Relaxed structures from a DFT study of one triplet O2 molecule in organosilicate glass (SiCOH) with two methyl groups to three Si (modelled as Si27C18O45H54)

They can include metastable forms, forms that only their symmetry keeps from distorting, and reference structures, such as a clean host or a free molecule. Many lattices were held, and may come from another functional. Learned potentials proposed many of the starting structures, and made any amorphous part.

A cell of the film with one added O2 (18 C, 54 H, 47 O and 27 Si atoms, net moment 2 μB), relaxed in r2SCAN+rVV10:
146
Lattice="12.0142 -0.9735 0.2358 -0.9962 12.2226 0.3549 0.2379 0.334 12.0871" pbc="T T T"
H 6.192 2.874 0.417
O 0.552 6.174 0.352
H 3.569 1.707 0.619
Si 2.03 5.555 0.57
H 7.884 2.665 0.899
O 4.137 8.801 0.959
H 10.031 9.699 1.439
Si 11.222 5.473 1.458
H 9.265 11.281 1.636
O 7.931 6.009 1.794
H -0.411 8.751 2.047
O 2.313 5.371 2.146
O 10.78 4.093 2.202
C 9.785 10.48 2.166
H 11.428 1.039 2.351
O 5.774 7.356 2.435
H 9.702 1.353 2.52
C -0.559 7.76 2.486
Si 4.637 8.504 2.455
H 10.718 10.898 2.552
Si 7.278 6.997 2.882
H 1.582 9.768 2.949
C 10.665 1.417 3.038
O 8.141 8.347 3.034
H 0.294 7.54 3.136
O 5.209 9.876 3.091
H 7.341 3.688 3.335
H 3.377 2.758 3.375
H 10.571 6.83 3.367
O 3.418 7.978 3.375
H 0.679 11.21 3.441
Si 11.025 3.155 3.515
Si 8.758 9.77 3.518
H 7.618 1.959 3.634
Si 2.071 4.839 3.662
C 1.482 10.528 3.728
O 0.551 4.289 3.781
H 2.417 11.099 3.75
H 10.625 0.756 3.909
H 5.771 0.301 3.955
H 4.343 4.116 3.978
O 7.524 10.748 3.961
H 1.093 2.009 4.079
C 7.369 2.914 4.109
C 3.374 3.608 4.064
O 7.259 6.186 4.271
Si 5.995 10.405 4.419
H 0.617 0.355 4.498
H 6.365 2.82 4.535
O 10.058 3.637 4.726
O 2.216 6.093 4.699
H 2.266 0.904 4.828
C 1.218 1.215 4.814
O 9.669 9.508 4.839
Si 3.078 7.44 4.866
H 3.278 3.235 5.087
C 5.112 11.859 5.111
H 6.732 0.216 5.441
Si 8.609 3.331 5.408
O -0.305 9.03 5.419
Si 1.156 9.744 5.366
O 6.07 9.188 5.51
Si 7.928 6.205 5.746
O 9.323 7.016 5.706
O 4.429 7.15 5.718
O 2.245 8.57 5.655
H 4.227 11.521 5.664
Si 10.15 8.389 5.901
O 8.177 4.689 6.217
Si 0.623 1.7 6.482
O 8.694 2.124 6.48
Si 5.624 7.962 6.463
H 7.905 11.188 6.481
O 11.045 1.009 6.645
O 1.268 10.838 6.552
O 6.872 6.954 6.718
H 4.676 4.953 6.866
O 1.373 3.032 7.058
H 5.868 3.669 7.069
Si 9.555 1.007 7.294
H 1.201 6.149 7.282
O 9.947 8.978 7.385
O 0.892 0.465 7.514
H 4.184 3.396 7.548
C 4.99 4.138 7.522
C 7.817 11.558 7.507
H 2.849 5.753 7.771
H 6.765 11.518 7.805
O 5.169 8.479 7.925
H 3.909 0.357 7.991
Si 0.846 11.376 8.035
C 1.802 5.693 8.076
H 8.378 10.862 8.138
H 11.149 6.324 8.303
O 6.312 1.278 8.439
Si 1.229 3.974 8.387
O -0.018 10.229 8.803
O 9.623 1.421 8.867
Si 10.506 8.611 8.881
C 2.383 11.817 8.928
H 1.673 6.295 8.984
O 11.682 3.068 9.057
H 9.554 6.358 9.056
C 10.561 6.789 9.103
H 3.055 10.962 9.057
Si 5.445 4.695 9.225
O 5.402 6.309 9.404
Si 5.571 7.905 9.4
O 6.929 4.121 9.55
H 3.157 0.024 9.553
O 6.296 0.912 9.608
O 2.072 3.24 9.579
O 7.094 8.327 9.731
Si 10.421 2.44 9.857
O 9.512 9.362 9.924
H 11.004 6.49 10.058
O 9.433 3.665 10.245
O 4.454 4.08 10.36
O 4.582 8.607 10.468
H 7.294 11.383 10.545
H 1.504 9.115 10.605
Si 8.129 9.091 10.729
Si 7.967 4.07 10.793
Si 3.052 3.445 10.856
H 11.566 0.667 11.121
H 4.012 1.195 11.171
C 10.973 1.553 11.373
O 8.037 5.595 11.355
H 2.247 10.494 11.431
C 7.431 10.666 11.361
C 2.044 9.422 11.505
C 3.341 1.851 11.733
H 7.39 1.889 11.81
Si 3.605 8.492 11.756
H 6.463 10.501 11.846
H 2.401 1.316 11.909
O 2.349 4.471 11.906
H 10.111 1.232 11.967
H 11.585 2.216 11.997
O 3.353 6.91 12.039
O 8.486 8.103 11.979
C 7.425 2.932 12.141
H 8.108 11.121 12.09
Si 8.765 6.571 12.391
H 1.38 9.268 12.362
O 10.345 6.246 12.452

A cell of the film with one added O2 (18 C, 54 H, 47 O and 27 Si atoms, net moment 2 μB), relaxed in r2SCAN+rVV10:
146
Lattice="12.0142 -0.9735 0.2358 -0.9962 12.2226 0.3549 0.2379 0.334 12.0871" pbc="T T T"
H 6.119 2.718 0.223
O 0.55 6.166 0.331
H 1.162 8.929 0.343
O 5.465 -0.415 0.559
H 3.345 1.635 0.575
Si 2.032 5.562 0.564
H 7.792 2.462 0.749
O 4.171 8.784 0.972
Si 11.219 5.453 1.44
H 10.008 9.704 1.418
O 5.389 0.282 1.561
H 9.227 11.279 1.611
O 7.966 6.008 1.829
H -0.455 8.756 1.987
O 2.299 5.391 2.144
C 9.765 10.49 2.141
O 10.803 4.082 2.212
H 11.418 1.032 2.359
C -0.574 7.768 2.444
O 5.786 7.328 2.452
Si 4.656 8.482 2.471
H 10.7 10.92 2.51
H 9.696 1.352 2.556
Si 7.295 6.994 2.905
O 8.137 8.358 3.044
H 1.597 9.77 2.951
C 10.667 1.412 3.058
H 0.3 7.576 3.076
O 5.231 9.849 3.115
H 3.367 2.743 3.313
H 10.571 6.83 3.344
H 7.365 3.661 3.356
O 3.426 7.965 3.381
H 0.711 11.222 3.45
Si 11.041 3.15 3.528
Si 8.762 9.783 3.512
H 7.63 1.936 3.687
Si 2.085 4.831 3.654
C 1.505 10.528 3.734
O 0.569 4.277 3.79
H 2.447 11.088 3.761
H 10.638 0.751 3.93
H 4.362 4.087 3.896
H 5.746 0.275 4.036
C 3.392 3.588 4.008
O 7.532 10.762 3.969
H 1.086 1.995 4.083
C 7.389 2.902 4.145
O 7.276 6.192 4.299
Si 6.013 10.392 4.439
H 0.624 0.343 4.522
H 6.385 2.823 4.574
O 10.08 3.64 4.742
O 2.249 6.069 4.707
H 2.273 0.905 4.83
C 1.223 1.209 4.824
O 9.691 9.522 4.819
Si 3.091 7.429 4.874
H 3.322 3.208 5.03
C 5.117 11.82 5.165
Si 8.636 3.334 5.434
O -0.299 9.033 5.41
Si 1.166 9.739 5.367
H 6.745 0.172 5.492
O 6.122 9.17 5.521
O 9.324 7.043 5.734
O 4.445 7.16 5.727
O 2.245 8.555 5.655
H 4.252 11.455 5.734
Si 7.943 6.21 5.775
Si 10.161 8.414 5.897
O 8.207 4.695 6.238
Si 0.648 1.707 6.496
O 8.736 2.133 6.512
Si 5.643 7.961 6.478
O 1.272 10.826 6.559
H 7.819 11.188 6.584
O 11.056 0.934 6.693
H 4.89 4.904 6.76
O 6.875 6.938 6.751
O 1.343 3.091 7.017
H 5.729 3.403 7.17
H 1.188 6.235 7.215
Si 9.569 1.007 7.344
O 9.97 9.034 7.371
O 1.017 0.517 7.55
H 3.997 3.568 7.5
C 4.953 4.102 7.5
C 7.758 11.589 7.6
H 2.842 5.804 7.656
O 5.181 8.502 7.929
H 6.707 11.616 7.907
H 4.043 0.224 8.024
C 1.802 5.767 7.99
Si 0.894 11.375 8.05
H 8.289 10.884 8.246
Si 1.209 4.061 8.327
H 11.159 6.36 8.28
O -0.027 10.274 8.823
O 9.659 1.452 8.906
H 1.713 6.372 8.901
Si 10.505 8.646 8.872
C 2.464 11.705 8.94
O 11.665 3.17 9.004
H 9.559 6.389 9.018
H 3.074 10.802 9.046
C 10.565 6.822 9.077
Si 5.413 4.696 9.19
O 5.302 6.309 9.374
Si 5.542 7.898 9.403
O 2.048 3.347 9.53
O 6.93 4.197 9.478
Si 10.44 2.528 9.847
O 7.076 8.258 9.76
O 9.478 9.363 9.909
H 2.271 12.118 9.932
H 11 6.518 10.034
O 9.426 3.74 10.208
O 4.466 4.037 10.341
O 4.565 8.625 10.466
H 7.043 11.249 10.57
Si 7.938 4.079 10.74
Si 8.114 9.051 10.734
H 1.501 9.189 10.665
Si 3.027 3.463 10.815
H 11.652 0.825 11.138
H 3.93 1.191 11.117
C 11.032 1.695 11.38
O 7.967 5.557 11.416
C 7.391 10.607 11.385
H 7.353 1.82 11.517
H 2.261 10.526 11.546
C 3.215 1.83 11.641
C 2.053 9.453 11.572
H 2.256 1.303 11.698
Si 3.611 8.505 11.772
O 2.376 4.479 11.905
H 10.183 1.352 11.982
H 11.623 2.385 11.993
C 7.369 2.821 11.961
O 3.351 6.922 12.037
O 8.513 8.068 11.974
H 6.541 10.397 12.043
H 8.139 11.169 11.952
O 10.33 6.175 12.426
Si 8.758 6.534 12.405

A cell of the film with one added O2 (18 C, 54 H, 47 O and 27 Si atoms, net moment 2 μB), relaxed in r2SCAN+rVV10:
146
Lattice="12.0142 -0.9735 0.2358 -0.9962 12.2226 0.3549 0.2379 0.334 12.0871" pbc="T T T"
H 1.123 8.921 0.33
O 0.535 6.068 0.382
H 3.561 1.691 0.592
H 7.669 2.27 0.64
Si 2.044 5.523 0.579
O 5.144 4.793 0.878
O 4.151 8.816 0.944
H 10.01 9.741 1.429
Si 11.21 5.431 1.472
H 9.225 11.314 1.623
O 5.459 4.086 1.828
O 7.986 6.017 1.867
H -0.425 8.75 1.953
O 2.347 5.308 2.149
C 9.762 10.524 2.152
O 10.74 4.102 2.283
H 11.38 1.053 2.416
O 5.801 7.378 2.41
C -0.547 7.776 2.436
Si 4.655 8.518 2.438
H 10.695 10.955 2.526
H 9.66 1.385 2.606
Si 7.292 7.025 2.906
H 1.592 9.794 2.956
C 10.629 1.432 3.115
H 0.33 7.59 3.065
O 8.145 8.382 3.052
O 5.223 9.892 3.074
H 10.604 6.863 3.343
H 7.472 3.662 3.383
O 3.438 7.986 3.357
H 0.664 11.223 3.441
H 3.412 2.749 3.464
Si 8.758 9.812 3.521
Si 11.019 3.166 3.589
Si 2.084 4.825 3.679
C 1.479 10.556 3.733
H 7.677 1.941 3.765
O 0.562 4.287 3.799
H 2.404 11.143 3.754
H 5.775 0.338 3.915
H 10.591 0.764 3.981
O 7.522 10.783 3.974
H 1.062 1.989 4.084
C 7.438 2.922 4.189
C 3.355 3.591 4.16
H 4.33 4.093 4.161
O 7.23 6.233 4.306
Si 5.987 10.435 4.409
H 0.577 0.341 4.514
H 6.413 2.881 4.569
C 6.084 -0.334 4.722
O 2.224 6.11 4.679
H 2.232 0.881 4.828
C 1.187 1.198 4.821
O 10.103 3.657 4.837
Si 3.088 7.454 4.849
O 9.69 9.559 4.829
H 3.17 3.211 5.167
H 6.687 0.239 5.431
O -0.304 9.051 5.413
Si 1.159 9.761 5.367
Si 8.644 3.373 5.507
O 6.053 9.229 5.511
O 2.252 8.585 5.633
H 4.185 11.55 5.6
O 9.314 7.07 5.698
O 4.437 7.17 5.707
Si 7.923 6.257 5.771
Si 10.155 8.434 5.892
O 8.185 4.751 6.261
Si 0.618 1.695 6.495
Si 5.612 8.002 6.463
O 8.724 2.205 6.623
O 1.27 10.833 6.572
H 7.774 11.268 6.566
O 11.033 0.974 6.687
H 5.05 4.875 6.7
O 6.872 7.014 6.744
O 1.362 3.046 7.033
H 5.74 3.32 7.185
H 1.227 6.173 7.252
Si 9.566 1.035 7.384
H 4.018 3.64 7.434
O 9.951 9.028 7.374
O 0.935 0.484 7.541
C 5.014 4.092 7.463
H 2.893 5.747 7.65
C 7.731 11.631 7.597
O 5.136 8.52 7.917
H 6.684 11.662 7.916
C 1.863 5.707 8.012
H 3.96 0.296 8.055
Si 0.855 11.372 8.057
H 8.259 10.894 8.211
H 11.156 6.34 8.268
Si 1.262 4.003 8.355
O -0.044 10.248 8.823
H 1.796 6.313 8.924
Si 10.486 8.621 8.87
O 9.711 1.417 8.96
O 11.724 3.134 9.045
H 9.545 6.359 8.982
C 2.401 11.759 8.966
C 10.549 6.795 9.058
H 3.04 10.878 9.085
Si 5.453 4.701 9.15
O 5.277 6.307 9.34
O 6.986 4.254 9.439
Si 5.503 7.899 9.383
O 2.104 3.262 9.543
O 7.037 8.255 9.742
Si 10.486 2.515 9.884
O 9.457 9.323 9.913
H 10.97 6.486 10.02
H 2.177 12.171 9.953
O 9.471 3.741 10.193
O 4.523 4.003 10.292
O 4.52 8.608 10.451
H 7.106 11.237 10.584
Si 7.962 4.017 10.709
Si 8.089 9.008 10.731
H 1.463 9.175 10.653
Si 3.1 3.431 10.812
H 11.697 0.852 11.223
H 4.033 1.171 11.152
H 7.572 1.661 11.261
C 11.063 1.719 11.441
C 7.394 10.568 11.402
O 7.968 5.425 11.52
H 2.203 10.526 11.527
C 2.011 9.45 11.559
C 3.355 1.835 11.695
C 7.383 2.617 11.764
Si 3.575 8.514 11.765
H 2.407 1.309 11.854
O 2.434 4.471 11.87
O 8.472 7.986 11.941
H 10.214 1.379 12.042
H 11.641 2.429 12.044
H 6.31 2.682 11.962
H 6.51 10.381 12.021
H 8.139 11.092 12.007
O 3.308 6.942 12.063
O 10.337 6.157 12.442
Si 8.755 6.478 12.429

A cell of the film with one added O2 (18 C, 54 H, 47 O and 27 Si atoms, net moment 2 μB), relaxed in r2SCAN+rVV10:
146
Lattice="12.0142 -0.9735 0.2358 -0.9962 12.2226 0.3549 0.2379 0.334 12.0871" pbc="T T T"
H 1.102 8.844 0.304
O 0.53 6.053 0.359
H 3.741 1.647 0.519
Si 2.034 5.499 0.583
H 7.829 2.43 0.659
O 4.117 8.748 0.943
H 9.9 9.71 1.36
Si 11.209 5.424 1.454
H 9.16 11.303 1.57
O 7.971 6.016 1.825
H -0.468 8.771 1.872
C 9.695 10.502 2.087
O 2.327 5.381 2.163
O 10.763 4.114 2.309
H 11.39 1.045 2.437
O 5.771 7.322 2.413
C -0.565 7.805 2.377
Si 4.635 8.472 2.436
H 10.65 10.91 2.429
H 9.671 1.38 2.635
Si 7.274 6.996 2.891
H 1.571 9.785 2.903
H 0.322 7.65 3
O 8.094 8.372 3.048
O 5.217 9.856 3.038
C 10.643 1.431 3.137
H 3.368 2.727 3.326
H 10.592 6.889 3.293
O 3.431 7.965 3.383
H 0.731 11.254 3.429
H 7.433 3.572 3.492
Si 8.719 9.81 3.481
Si 11.041 3.165 3.607
Si 2.106 4.82 3.672
C 1.515 10.539 3.693
H 2.47 11.076 3.703
O 0.588 4.272 3.808
H 5.744 0.332 3.893
H 7.722 1.867 3.895
H 4.38 4.059 3.912
O 7.493 10.792 3.942
H 10.61 0.769 4.009
C 3.404 3.569 4.024
H 1.075 2.016 4.129
C 7.463 2.845 4.312
O 7.243 6.187 4.284
Si 5.963 10.423 4.373
H 0.616 0.358 4.546
H 6.456 2.773 4.736
O 2.269 6.059 4.722
H 2.268 0.913 4.846
O 9.677 9.572 4.771
C 1.219 1.219 4.856
O 10.133 3.655 4.862
Si 3.093 7.429 4.875
H 3.334 3.184 5.045
C 5.035 11.858 5.042
Si 1.169 9.751 5.325
H 6.612 0.187 5.431
O -0.308 9.074 5.351
O 6.049 9.231 5.487
H 4.12 11.502 5.531
Si 8.695 3.371 5.58
O 9.322 7.078 5.638
O 2.225 8.553 5.634
Si 7.938 6.257 5.747
O 4.441 7.177 5.743
Si 10.151 8.449 5.831
O 8.217 4.769 6.28
Si 0.666 1.689 6.543
Si 5.632 8.017 6.463
O 1.289 10.834 6.519
H 7.717 11.365 6.6
O 8.83 2.262 6.749
H 5.002 4.828 6.691
O 6.896 7.03 6.716
O 11.072 0.909 6.765
O 1.359 3.067 7.082
H 5.671 3.276 7.212
H 1.249 6.194 7.326
O 9.942 9.04 7.314
H 3.949 3.616 7.431
Si 9.619 1.037 7.48
C 4.948 4.059 7.467
O 1.054 0.484 7.57
C 7.706 11.679 7.649
H 2.912 5.751 7.709
O 5.191 8.561 7.918
H 4.066 0.127 8.04
Si 0.907 11.325 8.028
H 6.666 11.746 7.984
C 1.886 5.716 8.078
H 11.134 6.314 8.172
H 8.207 10.889 8.217
Si 1.256 4.019 8.406
O -0.036 10.205 8.747
Si 10.485 8.598 8.796
H 9.524 6.344 8.891
C 2.474 11.608 8.94
H 1.828 6.317 8.994
C 10.531 6.771 8.966
H 3.07 10.696 9.036
O 9.801 1.381 9.064
O 11.719 3.188 9.088
Si 5.39 4.704 9.14
O 5.257 6.317 9.273
O 6.911 4.234 9.434
Si 5.516 7.899 9.376
O 2.065 3.25 9.602
O 7.046 8.216 9.781
O 9.463 9.292 9.849
Si 10.476 2.588 9.935
H 10.953 6.453 9.925
H 2.277 12.009 9.937
O 9.396 3.786 10.098
O 4.465 4.072 10.319
O 4.521 8.591 10.443
H 7.007 11.181 10.526
H 1.454 9.118 10.628
Si 7.923 4.091 10.686
Si 8.118 9.01 10.713
Si 3.086 3.416 10.852
H 4.053 1.159 11.045
O 10.939 11.485 10.962
C 7.422 10.587 11.347
O -0.185 11.829 11.286
H 7.355 1.804 11.434
O 7.944 5.545 11.415
C 1.997 9.379 11.54
H 2.193 10.455 11.524
H 11.938 1.479 11.593
C 10.987 2.015 11.61
C 3.433 1.805 11.672
Si 3.566 8.454 11.746
H 8.2 11.188 11.824
H 2.514 1.266 11.921
C 7.384 2.8 11.89
H 10.228 1.356 12.044
O 2.415 4.397 11.964
O 3.319 6.868 12.011
O 8.55 8.045 11.956
H 6.623 10.403 12.073
H 11.098 2.879 12.273
H 6.383 3.03 12.268
O 10.322 6.099 12.418
Si 8.76 6.508 12.397

A cell of the film with one added O2 (18 C, 54 H, 47 O and 27 Si atoms, net moment 2 μB), relaxed in r2SCAN+rVV10:
146
Lattice="12.0142 -0.9735 0.2358 -0.9962 12.2226 0.3549 0.2379 0.334 12.0871" pbc="T T T"
O 0.519 6.163 0.291
H 6.152 2.893 0.361
H 3.549 1.703 0.544
Si 1.999 5.549 0.506
H 7.843 2.648 0.83
O 4.11 8.789 0.883
Si 11.19 5.475 1.394
H 10.031 9.693 1.381
H 9.26 11.275 1.561
O 7.906 6.007 1.728
H -0.433 8.756 1.969
O 10.737 4.103 2.146
O 2.288 5.375 2.082
C 9.773 10.477 2.102
H 11.396 1.046 2.29
O 5.747 7.351 2.365
C -0.583 7.768 2.415
Si 4.612 8.501 2.38
H 9.669 1.358 2.459
H 10.7 10.898 2.5
Si 7.251 6.997 2.812
H 1.557 9.777 2.882
C 10.632 1.423 2.976
O 8.114 8.348 2.961
O 5.188 9.876 3.006
H 0.273 7.549 3.063
H 3.34 2.759 3.316
H 7.308 3.693 3.279
H 10.55 6.845 3.299
O 3.393 7.984 3.306
Si 8.734 9.77 3.446
H 0.647 11.216 3.372
Si 10.99 3.162 3.455
H 7.589 1.965 3.574
Si 2.04 4.845 3.598
O 0.518 4.301 3.715
C 1.453 10.537 3.661
H 2.385 11.113 3.684
H 10.593 0.763 3.848
H 5.749 0.307 3.862
H 4.309 4.115 3.918
O 7.499 10.752 3.88
H 1.051 2.014 4.015
C 3.338 3.61 4.004
C 7.337 2.918 4.051
O 7.234 6.188 4.203
Si 5.969 10.409 4.335
H 0.58 0.358 4.434
H 6.333 2.82 4.476
O 2.189 6.1 4.633
C 6.081 -0.358 4.665
C 1.179 1.22 4.75
O 10.027 3.636 4.674
H 2.227 0.912 4.764
Si 3.051 7.448 4.797
O 9.637 9.509 4.773
H 3.239 3.24 5.027
Si 1.128 9.753 5.298
H 6.703 0.222 5.352
Si 8.575 3.335 5.351
O -0.332 9.038 5.353
O 6.042 9.196 5.431
O 9.3 7.014 5.634
O 4.403 7.159 5.648
O 2.219 8.58 5.584
H 4.197 11.53 5.571
Si 7.902 6.211 5.678
Si 10.121 8.391 5.833
O 8.144 4.696 6.156
Si 0.583 1.703 6.419
O 8.653 2.131 6.428
Si 5.599 7.974 6.389
H 7.865 11.197 6.412
O 1.239 10.846 6.484
O 11.005 1.015 6.582
O 6.848 6.968 6.646
H 4.687 4.944 6.778
O 1.334 3.035 6.996
H 5.828 3.618 7.02
Si 9.516 1.009 7.234
H 1.173 6.149 7.215
O 9.91 8.974 7.318
O 0.855 0.466 7.448
C 7.774 11.562 7.439
H 4.129 3.418 7.479
C 4.962 4.129 7.452
H 2.818 5.748 7.712
H 6.72 11.527 7.732
H 3.873 0.362 7.941
O 5.147 8.493 7.85
C 1.769 5.693 8.013
Si 0.811 11.379 7.967
H 8.329 10.861 8.069
H 11.112 6.323 8.235
Si 1.191 3.975 8.325
O 6.29 1.279 8.469
O -0.051 10.228 8.731
O 9.589 1.413 8.81
Si 10.473 8.61 8.814
H 1.638 6.298 8.918
C 2.346 11.815 8.868
O 11.644 3.068 8.996
H 9.518 6.359 8.99
C 10.526 6.788 9.037
H 3.016 10.957 8.986
Si 5.414 4.697 9.152
O 5.377 6.314 9.317
Si 5.542 7.91 9.325
O 2.035 3.242 9.517
O 6.896 4.122 9.487
O 6.285 0.792 9.592
O 7.061 8.335 9.666
Si 10.388 2.435 9.798
O 9.482 9.364 9.859
H 2.122 12.232 9.852
H 10.971 6.487 9.99
O 9.397 3.656 10.19
O 4.416 4.095 10.288
O 4.543 8.601 10.39
H 1.466 9.121 10.542
H 7.402 11.438 10.529
Si 7.931 4.069 10.731
Si 8.099 9.095 10.666
Si 3.022 3.446 10.789
H 11.552 0.667 11.047
H 4.005 1.203 11.091
C 10.943 1.54 11.308
O 8.008 5.594 11.288
C 7.407 10.669 11.308
C 2.012 9.419 11.442
H 2.22 10.491 11.374
C 3.326 1.849 11.655
H 7.321 1.894 11.739
Si 3.571 8.484 11.682
H 6.383 10.529 11.669
H 2.391 1.304 11.826
O 2.319 4.461 11.85
H 10.081 1.194 11.888
H 11.539 2.202 11.946
O 8.455 8.102 11.911
O 3.317 6.902 11.963
C 7.378 2.934 12.077
H 8.012 11.041 12.14
Si 8.737 6.57 12.323
H 1.352 9.263 12.301
O 10.317 6.248 12.383

A cell of the film with one added O2 (18 C, 54 H, 47 O and 27 Si atoms, net moment 2 μB), relaxed in r2SCAN+rVV10:
146
Lattice="12.0142 -0.9735 0.2358 -0.9962 12.2226 0.3549 0.2379 0.334 12.0871" pbc="T T T"
H 6.136 2.742 0.319
O 0.537 6.218 0.421
H 1.162 8.951 0.413
H 3.35 1.674 0.618
Si 2.01 5.583 0.617
O 4.383 11.728 0.684
H 7.818 2.528 0.835
O 4.175 8.786 1.01
O 5.435 0.102 1.396
Si 11.19 5.483 1.508
H 9.981 9.719 1.451
H 9.207 11.296 1.656
O 7.945 6.025 1.862
H -0.502 8.778 2.087
O 2.308 5.375 2.187
C 9.745 10.502 2.179
O 10.774 4.101 2.26
H 11.391 1.049 2.406
O 5.765 7.324 2.516
Si 4.644 8.486 2.514
H 10.683 10.927 2.546
H 9.669 1.371 2.607
C 11.385 6.812 2.765
Si 7.281 7.002 2.951
H 1.573 9.782 3.002
C 10.642 1.43 3.107
O 8.115 8.372 3.088
H 0.232 7.585 3.176
O 5.224 9.852 3.152
H 3.369 2.757 3.405
H 7.342 3.679 3.431
H 10.504 6.838 3.415
O 3.401 7.985 3.416
H 0.677 11.229 3.495
Si 11.02 3.167 3.575
Si 8.746 9.795 3.554
Si 2.071 4.841 3.704
H 7.617 1.955 3.756
O 0.551 4.293 3.826
C 1.48 10.545 3.78
H 2.417 11.114 3.796
H 5.749 0.295 4.016
H 10.614 0.769 3.979
H 4.344 4.111 3.999
O 7.519 10.775 4.016
H 1.059 2.006 4.123
C 3.374 3.607 4.094
C 7.375 2.919 4.217
O 7.286 6.195 4.342
Si 5.997 10.408 4.476
H 0.603 0.354 4.568
H 6.373 2.834 4.652
O 2.221 6.093 4.743
O 10.067 3.659 4.795
H 2.252 0.921 4.867
C 1.201 1.223 4.865
Si 3.071 7.447 4.91
O 9.682 9.534 4.857
H 3.285 3.235 5.118
C 5.091 11.848 5.167
Si 1.155 9.761 5.418
H 6.702 0.204 5.505
Si 8.627 3.354 5.499
O -0.309 9.055 5.472
O 6.094 9.198 5.571
O 2.237 8.577 5.698
H 4.207 11.496 5.713
Si 7.936 6.228 5.825
O 9.314 7.065 5.793
O 4.43 7.173 5.755
Si 10.15 8.437 5.947
O 8.201 4.717 6.301
Si 0.634 1.724 6.539
Si 5.621 7.977 6.516
O 8.734 2.159 6.581
O 1.271 10.848 6.609
H 7.776 11.22 6.628
O 11.039 0.928 6.746
H 4.889 4.917 6.823
O 6.857 6.96 6.786
O 1.316 3.119 7.048
H 5.707 3.407 7.239
H 1.179 6.261 7.257
Si 9.555 1.018 7.402
O 9.955 9.069 7.416
O 1.025 0.546 7.598
H 3.977 3.592 7.559
C 4.938 4.115 7.564
C 7.72 11.612 7.647
H 2.829 5.825 7.709
C 1.786 5.789 8.035
O 5.155 8.505 7.97
H 6.669 11.655 7.952
H 4.046 0.232 8.09
Si 0.891 11.398 8.1
H 11.148 6.39 8.331
H 8.238 10.893 8.288
Si 1.189 4.081 8.363
H 1.691 6.39 8.948
Si 10.489 8.677 8.916
O -0.041 10.302 8.869
O 9.658 1.451 8.967
O 11.647 3.19 9.045
C 2.46 11.713 8.997
H 9.541 6.42 9.056
C 10.546 6.853 9.121
H 3.064 10.805 9.097
Si 5.395 4.708 9.255
O 5.311 6.323 9.429
Si 5.528 7.914 9.446
O 2.032 3.358 9.559
O 6.901 4.184 9.553
O 7.057 8.297 9.8
Si 10.431 2.542 9.898
O 9.463 9.395 9.953
H 2.265 12.117 9.992
H 10.973 6.551 10.083
O 9.41 3.749 10.251
O 4.431 4.07 10.405
O 4.541 8.635 10.504
H 7.014 11.277 10.624
H 1.479 9.204 10.734
Si 7.929 4.095 10.8
Si 8.098 9.083 10.778
Si 2.988 3.491 10.86
H 11.66 0.857 11.195
H 3.853 1.209 11.155
C 11.034 1.724 11.434
O 7.967 5.589 11.441
C 7.38 10.639 11.435
H 7.387 1.848 11.628
C 2.043 9.47 11.633
H 2.255 10.542 11.6
C 3.174 1.867 11.701
H 2.208 1.361 11.804
Si 3.599 8.515 11.817
O 2.31 4.514 11.927
H 10.189 1.378 12.039
H 11.621 2.422 12.041
O 8.496 8.096 12.015
H 8.136 11.206 11.986
C 7.387 2.858 12.053
O 3.335 6.934 12.085
H 6.543 10.426 12.107
Si 8.745 6.562 12.443
O 10.319 6.208 12.477
